Relaxed structures from a DFT study of perovskite GdScO3; (001) film at 0% biaxial strain

They can include metastable forms, forms that only their symmetry keeps from distorting, and reference structures, such as a clean host or a free molecule. Many lattices were held, and may come from another functional. Learned potentials proposed many of the starting structures, and made any amorphous part.

A crystal, started in the perovskite structure (GdScO3), relaxed in PBEsol while clamped as a (001) film:
{"group": "P2_1/m", "cell": {"a": 5.428, "b": 7.878, "c": 5.714, "beta": 90.04}, "sites": [["Gd", "2e", 0.0194, 0.25, 0.4371], ["Gd", "2e", 0.4804, 0.25, 0.9371], ["O", "2e", 0.1247, 0.75, 0.9484], ["O", "2e", 0.3753, 0.75, 0.4483], ["O", "4f", 0.193, 0.0652, 0.6954], ["O", "4f", 0.307, 0.0653, 0.1954], ["Sc", "2a", 0, 0, 0], ["Sc", "2d", 0.5, 0, 0.5]]}

A crystal, started in the perovskite structure (GdScO3), relaxed in r2SCAN+rVV10 while clamped as a (001) film:
{"group": "P2_1/m", "cell": {"a": 5.443, "b": 7.898, "c": 5.728, "beta": 90.05}, "sites": [["Gd", "2e", 0.0182, 0.25, 0.4379], ["Gd", "2e", 0.4816, 0.25, 0.9379], ["O", "2e", 0.1235, 0.75, 0.9491], ["O", "2e", 0.3765, 0.75, 0.449], ["O", "4f", 0.1917, 0.0642, 0.6945], ["O", "4f", 0.3083, 0.0643, 0.1945], ["Sc", "2a", 0, 0, 0], ["Sc", "2d", 0.5, 0, 0.5]]}

A crystal, started in the perovskite structure (GdScO3), relaxed in LDA while clamped as a (001) film:
{"group": "P2_1/m", "cell": {"a": 5.377, "b": 7.808, "c": 5.669, "beta": 90.09}, "sites": [["Gd", "2e", 0.0196, 0.25, 0.4358], ["Gd", "2e", 0.48, 0.25, 0.9358], ["O", "2e", 0.124, 0.75, 0.9497], ["O", "2e", 0.376, 0.75, 0.4495], ["O", "4f", 0.1927, 0.0648, 0.6954], ["O", "4f", 0.3074, 0.065, 0.1954], ["Sc", "2a", 0, 0, 0], ["Sc", "2d", 0.5, 0, 0.5]]}
